Relaxed crystal structures

LiGd4O2N3 (C2/m), relaxed in r2SCAN:
{"group": "C2/m", "cell": {"a": 11.691, "b": 3.506, "c": 8.586, "beta": 122.98}, "sites": [["Li", "2a", 0, 0, 0], ["Gd", "4i", 0.4079, 0, 0.613], ["Gd", "4i", 0.7834, 0, 0.1984], ["N", "4i", 0.1914, 0, 0.2937], ["N", "2c", 0, 0, 0.5], ["O", "4i", 0.6196, 0, 0.8842]]}

Gd2CO (I41/amd), relaxed in r2SCAN:
{"group": "I4_1/amd", "origin": 1, "cell": {"a": 5.013, "c": 10.131}, "sites": [["C", "4a", 0, 0, 0], ["O", "4b", 0, 0, 0.5], ["Gd", "8e", 0, 0, 0.2471]]}

Gd4CON2 (R-3m), relaxed in r2SCAN:
{"group": "R-3m", "cell": {"a": 3.548, "c": 34.783}, "sites": [["C", "3a", 0, 0, 0], ["O", "3b", 0, 0, 0.5], ["Gd", "6c", 0, 0, 0.3743], ["Gd", "6c", 0, 0, 0.1231], ["N", "6c", 0, 0, 0.2438]]}

Gd4C2NF (R-3m), relaxed in r2SCAN:
{"group": "R-3m", "cell": {"a": 3.606, "c": 35.635}, "sites": [["F", "3a", 0, 0, 0], ["N", "3b", 0, 0, 0.5], ["Gd", "6c", 0, 0, 0.3816], ["Gd", "6c", 0, 0, 0.1272], ["C", "6c", 0, 0, 0.2521]]}

Gd3CON (P3m1), relaxed in r2SCAN:
{"group": "P3m1", "cell": {"a": 3.555, "c": 8.689}, "sites": [["Gd", "1a", 0, 0, 0], ["C", "1c", "2/3", "1/3", 0.1699], ["Gd", "1b", "1/3", "2/3", 0.326], ["O", "1a", 0, 0, 0.5085], ["Gd", "1c", "2/3", "1/3", 0.6716], ["N", "1b", "1/3", "2/3", 0.8134]]}

Gd3C2F (P-3m1), relaxed in r2SCAN:
{"group": "P-3m1", "cell": {"a": 3.648, "c": 8.989}, "sites": [["Gd", "1a", 0, 0, 0], ["C", "2d", "1/3", "2/3", 0.1811], ["Gd", "2d", "2/3", "1/3", 0.3114], ["F", "1b", 0, 0, 0.5]]}

Gd4C2NF (R3m), relaxed in r2SCAN:
{"group": "R3m", "cell": {"a": 3.62, "c": 37.025}, "sites": [["Gd", "3a", 0, 0, 0], ["Gd", "3a", 0, 0, 0.4097], ["Gd", "3a", 0, 0, 0.8189], ["Gd", "3a", 0, 0, 0.228], ["C", "3a", 0, 0, 0.6969], ["C", "3a", 0, 0, 0.5279], ["N", "3a", 0, 0, 0.1119], ["F", "3a", 0, 0, 0.9356]]}

Gd8O5N4H2 (R3m), relaxed in r2SCAN:
{"group": "R3m", "cell": {"a": 3.645, "c": 71.104}, "sites": [["Gd", "3a", 0, 0, 0], ["Gd", "3a", 0, 0, 0.3731], ["Gd", "3a", 0, 0, 0.7461], ["Gd", "3a", 0, 0, 0.4572], ["Gd", "3a", 0, 0, 0.8327], ["Gd", "3a", 0, 0, 0.5427], ["Gd", "3a", 0, 0, 0.9158], ["Gd", "3a", 0, 0, 0.2888], ["N", "3a", 0, 0, 0.6893], ["N", "3a", 0, 0, 0.0623], ["N", "3a", 0, 0, 0.2321], ["N", "3a", 0, 0, 0.605], ["H", "3a", 0, 0, 0.4247], ["H", "3a", 0, 0, 0.9673], ["O", "3a", 0, 0, 0.7788], ["O", "3a", 0, 0, 0.1426], ["O", "3a", 0, 0, 0.5068], ["O", "3a", 0, 0, 0.8651], ["O", "3a", 0, 0, 0.3218]]}
